Relaxed point defects in Zr3Ta3N (Fd-3m)

Each is one defect in a periodic cell, named by the atoms that it adds and removes. Nearby atoms may have rearranged, and its site needn't be the most stable one. Unless it was free, the lattice is the bulk crystal's, which may come from another functional.

One interstitial P atom (N12PTa36Zr36), relaxed in r2SCAN with the lattice free:
85
Lattice="-6.3501 0.0238 -6.3409 -0.0049 -0.0362 12.6868 -0.0295 18.9474 31.6626" pbc="T T T"
Ta -5.812 0.576 -3.722
Zr -4.716 1.632 -0.819
Zr -2.291 1.754 1.445
N -5.926 0.495 2.699
Ta -2.582 3.732 3.65
Zr -4.838 1.731 3.992
Zr -5.59 4.822 4.724
Zr -1.405 0.846 4.896
Ta -3.13 3.207 6.312
N -6.327 6.374 6.299
Ta -3.684 0.536 6.844
Ta -5.79 2.675 6.829
Zr -0.8 1.67 7.922
Zr -4.728 5.615 7.887
Zr -1.569 4.793 8.729
Ta -3.68 2.624 8.942
Ta -6.286 3.222 9.461
N -0.017 3.257 9.492
N -3.151 6.356 9.475
Zr -4.74 7.93 10.225
Zr -1.613 2.488 11.091
Zr -3.908 4.783 11.055
Zr -1.569 7.107 11.057
N -3.17 3.218 12.632
Ta -6.333 6.364 12.639
Ta -3.684 6.877 13.178
Ta -5.79 8.97 13.18
Zr -1.547 4.803 13.396
Zr -4.742 4 14.237
Zr -0.722 7.914 14.231
Ta -5.789 6.869 15.279
Ta -3.684 8.955 15.285
Ta -3.149 6.342 15.819
Ta -6.328 9.478 15.819
Ta -0.513 5.8 16.341
Zr -1.564 8.72 17.401
Zr -3.907 11.042 17.41
Zr -4.74 7.903 18.239
Ta -0.479 3.714 18.437
Ta -2.619 5.788 18.443
N -3.153 9.468 18.989
Ta -6.315 12.61 18.998
Ta -3.681 13.153 19.534
Zr -1.565 11.032 19.744
Zr -2.4 7.895 20.569
Zr -4.736 10.217 20.576
Ta -5.786 13.132 21.635
N -6.329 9.464 22.162
Ta -3.155 12.612 22.159
Ta -2.618 9.984 22.698
Ta -0.514 12.073 22.7
Zr -5.578 11.025 23.75
Zr -1.568 14.957 23.749
Zr -4.76 14.138 24.591
Ta -0.515 9.973 24.798
Ta -2.613 12.076 24.798
Ta -3.156 9.457 25.336
N -6.328 12.585 25.339
N -3.142 15.735 25.352
Ta -6.341 18.96 25.356
Zr -4.737 11.827 26.929
Zr -2.407 14.152 26.93
Zr -4.745 16.476 26.937
Zr -1.564 11.01 27.751
N -3.159 12.58 28.508
N -6.319 15.709 28.533
Ta -0.03 15.692 28.515
Ta -3.249 18.94 28.492
Ta -2.672 16.283 29.06
Zr -4.747 14.147 29.269
Zr -1.577 13.315 30.09
Zr -5.597 17.327 30.071
Ta -0.534 16.237 31.17
Ta -2.642 18.423 31.174
N -6.358 18.899 31.612
Ta -3.177 15.741 31.674
Ta -5.813 15.211 32.217
Zr -4.881 18.099 33.133
Zr -0.734 14.107 33.255
Zr -1.442 17.174 34.015
Ta -3.711 15.232 34.314
P -3.09 18.93 34.84
Zr -4.005 17.179 36.57
Zr -1.638 17.271 38.772
Ta -0.644 18.271 41.818
